Relaxed surfaces of Ta4S9 (Pmma)

Miller indices refer to the conventional cell with roughly a = 18.1 Å, b = 3.4 Å, c = 8.6 Å. A slab's termination, or an adsorbate's site, needn't be the most stable one. Unless it was free, the lattice is the bulk crystal's, which may come from another functional.

A (001) slab (36 S and 16 Ta atoms), relaxed in r2SCAN+rVV10 with the first 32 atoms held:
52
Lattice="3.382 0 0 0 17.8567 0 0 0 35.3063" pbc="T T F"
S 0 2.54 13.188
S 0 6.388 13.188
Ta 0 0 13.361
Ta 0 8.928 13.361
S 0 11.468 13.534
S 0 15.317 13.534
S 1.691 0.422 15.141
S 1.691 8.506 15.141
Ta 1.691 10.861 15.158
Ta 1.691 15.924 15.158
S 1.691 13.393 15.869
S 1.691 3.438 16.034
S 1.691 5.49 16.034
S 0 10.896 16.983
S 0 15.889 16.983
Ta 0 4.464 17.592
Ta 0 13.393 17.714
S 0 1.968 18.323
S 0 6.96 18.323
S 1.691 12.366 19.272
S 1.691 14.419 19.272
S 1.691 4.464 19.437
Ta 1.691 1.933 20.148
Ta 1.691 6.996 20.148
S 1.691 9.35 20.165
S 1.691 17.435 20.165
S 0 2.54 21.772
S 0 6.388 21.772
Ta 0 0 21.945
Ta 0 8.928 21.945
S 0 11.468 22.118
S 0 15.317 22.118
S 1.691 3.441 7.43
S 1.691 5.487 7.43
Ta 0 4.464 9.008
S 0 1.974 9.738
S 0 6.955 9.738
S 1.691 4.464 10.848
Ta 1.691 1.927 11.565
Ta 1.691 7.001 11.565
S 1.691 9.361 11.584
S 1.691 17.424 11.584
S 1.691 0.433 23.722
S 1.691 8.496 23.722
Ta 1.691 10.856 23.741
Ta 1.691 15.929 23.741
S 1.691 13.393 24.458
S 0 10.902 25.568
S 0 15.883 25.568
Ta 0 13.393 26.298
S 1.691 12.369 27.876
S 1.691 14.416 27.876

A (100) slab (18 S and 8 Ta atoms), relaxed in r2SCAN+rVV10 with the first 13 atoms held:
26
Lattice="3.382 0 0 0 8.5841 0 0 0 31.8587" pbc="T T F"
S 1.691 1.78 12.518
Ta 0 0 12.94
S 1.691 6.804 13.362
Ta 1.691 1.797 14.873
S 0 3.622 14.908
S 0 0.173 15.48
S 1.691 5.911 16.378
S 1.691 2.508 17.405
Ta 0 4.353 17.405
S 1.691 5.911 18.431
S 0 0.173 19.329
Ta 1.691 1.797 19.936
S 0 3.622 19.901
S 1.691 3.168 7.385
S 1.691 6.249 8.437
Ta 0 4.5 8.785
S 1.691 2.717 9.397
S 0 8.413 10.433
Ta 1.691 6.771 11.005
S 0 4.909 11.172
S 1.691 6.811 21.451
Ta 0 0.088 21.81
S 1.691 1.778 22.344
Ta 1.691 6.589 23.732
S 0 4.965 24.196
S 0 8.242 24.366

A (201) slab (36 S and 16 Ta atoms), relaxed in r2SCAN+rVV10 with the first 20 atoms held:
52
Lattice="3.382 0 0 0 24.7711 0 0 0 29.0384" pbc="T T F"
S 1.691 1.618 11.881
S 1.691 7.487 12.416
S 1.691 13.379 12.711
S 0 22.264 12.672
S 1.691 19.264 13.001
S 0 16.384 13.061
S 1.691 0.139 13.304
S 0 4.238 13.31
S 0 10.807 13.638
Ta 1.691 5.802 14.06
Ta 1.691 12.047 14.978
S 0 7.041 15.4
S 0 13.61 15.728
S 1.691 17.709 15.735
S 0 1.464 15.978
S 1.691 23.355 16.037
S 1.691 4.469 16.327
S 0 20.355 16.366
S 1.691 10.361 16.623
S 1.691 16.23 17.157
S 0 5.293 7.185
Ta 1.691 6.002 8.72
S 0 7.583 9.501
S 1.691 11.783 9.527
S 0 20.309 9.778
S 1.691 17.429 9.858
S 1.691 23.455 10.036
S 0 14.416 10.185
S 1.691 4.439 10.413
S 1.691 10.292 10.935
Ta 0 12.107 11.378
Ta 0 18.373 11.428
Ta 1.691 21.001 11.366
Ta 0 5.964 11.515
Ta 1.691 15.708 11.468
Ta 0 24.442 11.515
Ta 0 11.884 17.523
Ta 0 18.177 17.524
Ta 1.691 2.141 17.57
Ta 0 24.247 17.61
Ta 0 5.741 17.661
Ta 1.691 21.618 17.672
S 1.691 7.557 18.103
S 1.691 13.409 18.625
S 0 3.432 18.853
S 1.691 19.164 19.003
S 1.691 0.42 19.181
S 0 22.31 19.261
S 1.691 6.065 19.511
S 0 10.265 19.538
Ta 1.691 11.846 20.319
S 0 12.556 21.853

A (101) slab (36 S and 16 Ta atoms), relaxed in r2SCAN+rVV10 with the first 35 atoms held:
52
Lattice="3.382 0 0 0 19.8128 0 0 0 34.4601" pbc="T T F"
S 1.691 7.976 12.487
S 0 1.505 12.824
S 1.691 4.871 12.989
S 0 12.142 13.024
Ta 0 9.576 13.447
S 1.691 15.094 13.648
Ta 1.691 2.756 14.024
S 0 17.849 14.491
Ta 1.691 12.965 14.653
S 1.691 10.375 15.11
S 0 7.643 15.187
Ta 0 15.485 15.436
S 0 3.515 15.685
S 1.691 0.782 15.762
Ta 1.691 18.006 16.218
S 0 13.121 16.38
Ta 1.691 8.402 16.847
S 1.691 15.876 17.223
Ta 0 1.582 17.424
S 0 18.828 17.848
S 1.691 6.287 17.882
S 0 9.653 18.048
S 1.691 3.182 18.384
S 1.691 1.332 19.274
Ta 0 7.438 19.304
S 1.691 13.545 19.334
S 1.691 11.695 20.223
S 0 5.224 20.56
S 1.691 8.59 20.725
S 0 15.861 20.76
Ta 0 13.295 21.183
S 1.691 18.813 21.385
Ta 1.691 6.475 21.761
S 0 1.756 22.228
Ta 1.691 16.684 22.39
S 0 4.339 7.332
Ta 1.691 4.558 9.005
S 1.691 2.565 10.154
S 0 5.841 10.225
S 1.691 9.821 11.587
Ta 0 3.701 11.663
S 1.691 13.83 22.875
Ta 0 19.189 23.167
S 0 7.232 23.426
S 1.691 4.503 23.502
Ta 1.691 1.9 23.954
S 0 16.816 24.114
S 1.691 19.577 24.952
Ta 0 5.299 25.161
S 0 2.736 25.578
S 1.691 6.903 26.143
S 1.691 5.058 27.026

A (210) slab (72 S and 32 Ta atoms), relaxed in r2SCAN+rVV10:
104
Lattice="8.5841 0 0 0 19.0948 0 0 0 29.3191" pbc="T T F"
S 3.061 2.25 7.357
S 7.258 9.248 8.148
S 1.524 18.205 8.082
S 3.407 6.203 8.762
Ta 3.892 3.954 8.852
S 8.037 15.717 8.883
S 0.049 6.242 9.009
Ta 2.067 1.043 9.177
S 2.821 11.966 9.431
S 5.815 2.52 9.467
Ta 6.678 10.847 9.669
S 6.085 13.159 9.723
S 2.698 13.902 10.135
Ta 0.259 17.608 10.135
S 2.138 3.402 10.244
S 5.886 4.433 10.199
Ta 8.286 8.327 10.215
S 3.724 0.441 10.646
S 0.187 0.938 10.644
Ta 1.709 5.969 10.616
S 4.81 10.021 10.712
Ta 6.994 15.206 10.925
S 8.509 10.752 11.046
S 6.568 7.29 11.429
Ta 4.158 12.474 11.373
Ta 4.29 2.939 11.494
S 1.779 8.138 11.536
S 1.928 16.717 11.47
S 6.885 17.495 11.568
S 0.199 4.905 12.203
S 4.989 14.815 12.215
S 3.563 5.295 12.288
Ta 6.73 9.537 12.325
S 8.536 14.217 12.309
Ta 1.806 18.988 12.304
S 5.969 1.41 12.644
S 2.707 10.966 12.752
Ta 8.487 7.262 13.038
S 2.462 2.276 13.119
S 5.987 11.931 13.083
Ta 0.08 16.643 13.203
S 5.952 3.321 13.374
S 2.738 12.893 13.459
S 3.698 18.466 13.77
S 4.858 8.965 13.877
S 8.468 9.551 14.038
Ta 6.748 14.269 14.033
S 0.104 19.048 13.965
Ta 1.852 4.709 14.053
Ta 4.383 1.782 14.545
S 6.825 6.173 14.564
S 1.887 15.67 14.588
S 6.697 16.53 14.731
S 1.76 6.932 14.756
Ta 4.202 11.322 14.774
S 0.116 3.554 15.281
Ta 6.732 8.396 15.266
Ta 1.836 17.931 15.286
S 3.727 4.14 15.442
S 8.48 13.152 15.355
S 4.886 13.733 15.55
S 5.846 0.211 15.86
S 2.632 9.784 15.945
Ta 8.504 15.556 16.116
S 2.597 1.174 16.236
S 6.123 10.829 16.201
Ta 0.097 5.843 16.281
S 5.877 2.139 16.567
S 2.615 11.695 16.675
Ta 1.854 3.568 16.994
S 5.021 7.81 17.031
Ta 6.778 13.212 17.015
S 0.049 17.983 17.011
S 8.385 8.2 17.116
S 3.595 17.384 17.104
S 6.805 4.967 17.783
Ta 4.294 10.166 17.825
S 1.699 14.705 17.751
S 6.656 15.483 17.849
Ta 4.426 0.63 17.946
S 2.016 5.815 17.891
S 0.075 2.353 18.273
Ta 1.59 16.994 18.394
S 3.774 3.084 18.607
Ta 6.875 7.136 18.703
S 8.397 12.167 18.675
S 4.86 12.664 18.674
Ta 0.298 4.777 19.104
S 2.698 8.672 19.12
S 6.446 9.703 19.075
Ta 8.325 14.592 19.184
S 5.886 18.298 19.184
S 2.499 19.04 19.596
Ta 1.906 2.258 19.65
S 5.763 1.139 19.888
S 2.769 10.585 19.852
Ta 6.517 12.062 20.142
S 8.535 6.863 20.31
S 0.547 16.483 20.436
Ta 4.692 9.151 20.467
S 5.177 6.902 20.557
S 1.326 3.857 21.171
S 7.06 13.994 21.237
S 5.523 10.855 21.962

A (111) slab (72 S and 32 Ta atoms), relaxed in r2SCAN+rVV10 with the first 39 atoms held:
104
Lattice="9.2263 0 0 1.2397 18.1318 0 0 0 27.2078" pbc="T T F"
Ta 1.57 3.027 11.358
S 4.471 7.125 11.395
Ta 7.799 0.424 11.545
S 0.891 5.532 11.527
S 6.586 14.003 11.607
Ta 4.455 9.446 11.797
S 3.794 11.984 11.98
Ta 6.747 16.494 12.11
S 8.46 2.872 12.241
Ta 7.799 5.41 12.424
S 5.668 0.852 12.614
S 2.137 9.323 12.694
Ta 4.455 14.431 12.676
S 7.783 7.73 12.826
Ta 1.457 11.828 12.863
S 4.471 16.75 13.09
S 2.4 1.645 13.292
S 5.668 4.642 13.282
S 2.4 3.666 13.648
S 2.137 14.24 13.56
Ta 5.507 7.155 13.66
S 8.614 10.644 13.672
S 8.877 0.07 13.76
S 5.346 9.667 14.038
S 8.614 12.665 14.028
S 7.783 15.692 14.229
Ta 0.331 2.481 14.456
S 3.231 6.579 14.493
S 8.877 4.986 14.626
Ta 7.799 18.01 14.644
S 5.346 13.457 14.706
Ta 3.215 8.899 14.896
S 2.554 11.438 15.079
Ta 5.507 15.948 15.209
S 7.221 2.326 15.34
Ta 6.559 4.864 15.523
S 4.428 0.306 15.713
S 0.897 8.777 15.793
Ta 3.215 13.885 15.775
S 3.594 4.399 6.87
S 8.77 6.285 7.105
S 1.971 1.101 7.315
S 7.557 10.512 7.373
S 1.951 11.7 7.446
S 9.977 17.059 7.721
S 1.889 13.726 7.791
Ta 7.868 8.273 7.932
S 7.507 14.932 8.133
Ta 2.587 3.107 8.286
S 5.603 7.812 8.329
Ta 9.211 0.917 8.769
S 5.083 12.571 8.761
Ta 5.751 10.2 8.964
S 0.365 3.515 9.064
Ta 8.119 17.051 9.28
S 6.965 1.423 9.375
Ta 8.835 5.914 9.49
S 3.433 9.908 9.527
Ta 2.731 12.408 9.602
Ta 5.764 14.86 9.649
S 9.124 8.276 9.914
S 5.742 17.247 9.923
S 3.774 2.233 10.218
S 6.738 5.187 10.168
S 3.429 14.805 10.341
S 3.472 4.274 10.413
Ta 6.768 7.696 10.577
S 9.942 11.189 10.559
S 1.005 0.49 10.777
S 9.919 13.218 10.93
S 6.671 10.25 11.068
S 9.077 16.172 11.216
S 6.43 7.151 15.975
Ta 9.455 11.3 16.025
S 3.172 16.279 16.075
S 4.336 4.033 16.284
S 1.173 1.138 16.389
S 10.026 13.857 16.587
S 1.109 3.153 16.744
Ta 4.168 6.522 16.85
S 7.414 10.084 16.931
S 8.868 17.638 16.997
S 4.037 8.941 17.276
S 7.385 12.1 17.268
S 6.503 15.291 17.433
Ta 8.358 1.89 17.708
S 1.838 6.112 17.654
Ta 6.528 17.686 17.7
S 7.481 4.3 17.833
Ta 1.801 8.355 17.872
S 1.8 10.99 17.939
S 4.073 13.111 18.039
Ta 4.137 15.563 18.055
Ta 4.999 3.88 18.508
Ta 1.786 13.471 18.635
S 6.059 1.645 18.705
Ta 8.898 10.827 18.779
S 5.071 6.199 19.02
S 4.747 17.604 19.212
S 2.134 15.553 19.508
S 9.317 1.512 19.611
S 3.226 3.226 19.588
S 9.335 8.624 19.561
S 9.277 12.734 20.141

A (301) slab (54 S and 24 Ta atoms), relaxed in r2SCAN+rVV10 with the first 52 atoms held:
78
Lattice="3.382 0 0 0 31.3375 0 0 0 33.0493" pbc="T T F"
S 1.691 8.758 11.799
S 1.691 25.028 12.216
S 0 12.253 12.341
Ta 0 1.033 12.389
S 1.691 2.899 12.433
S 1.691 19.433 13.034
Ta 1.691 28.828 13.013
S 0 22.152 13.13
S 0 5.749 13.317
Ta 1.691 13.733 13.41
Ta 0 26.25 13.577
Ta 1.691 7.43 13.744
S 0 15.413 13.837
S 0 30.348 14.024
S 1.691 1.729 14.12
Ta 1.691 23.672 14.141
S 1.691 18.264 14.721
S 0 8.909 14.813
Ta 0 20.129 14.765
S 1.691 27.472 14.938
S 1.691 12.405 15.355
S 0 24.661 15.566
S 1.691 21.645 15.817
Ta 0 14.108 16.023
S 1.691 6.571 16.229
S 0 3.556 16.48
S 1.691 15.812 16.69
S 1.691 0.744 17.107
S 0 19.307 17.233
Ta 0 8.087 17.28
S 1.691 9.953 17.325
Ta 1.691 4.545 17.904
S 1.691 26.488 17.925
S 0 29.206 18.022
S 0 12.803 18.209
Ta 1.691 20.787 18.302
Ta 0 1.967 18.468
Ta 1.691 14.484 18.635
S 0 22.468 18.728
S 0 6.065 18.915
S 1.691 8.783 19.011
Ta 1.691 30.726 19.033
S 1.691 25.318 19.612
S 0 15.964 19.704
Ta 0 27.183 19.657
S 1.691 3.189 19.83
S 1.691 19.459 20.247
S 0 0.377 20.457
S 1.691 28.7 20.708
Ta 0 21.162 20.914
S 1.691 13.625 21.12
S 0 10.61 21.371
S 0 5.65 7.086
Ta 1.691 6.625 8.463
S 0 8.322 8.949
S 1.691 5.39 10.412
Ta 0 7.091 11.219
S 1.691 31.067 11.186
S 0 27.852 11.584
S 1.691 22.876 21.623
S 1.691 7.775 21.939
Ta 0 15.135 22.178
S 1.691 17.003 22.256
S 0 4.965 22.673
Ta 1.691 11.594 22.792
S 1.691 2.155 22.892
S 0 19.945 23.16
Ta 0 8.955 23.309
Ta 1.691 21.659 23.593
S 0 13.104 23.806
Ta 1.691 6.396 23.873
S 1.691 15.819 23.928
Ta 0 3.271 24.404
S 1.691 10.193 24.679
S 1.691 1.381 24.803
S 0 22.66 24.961
S 0 7.417 25.284
S 1.691 4.513 25.682
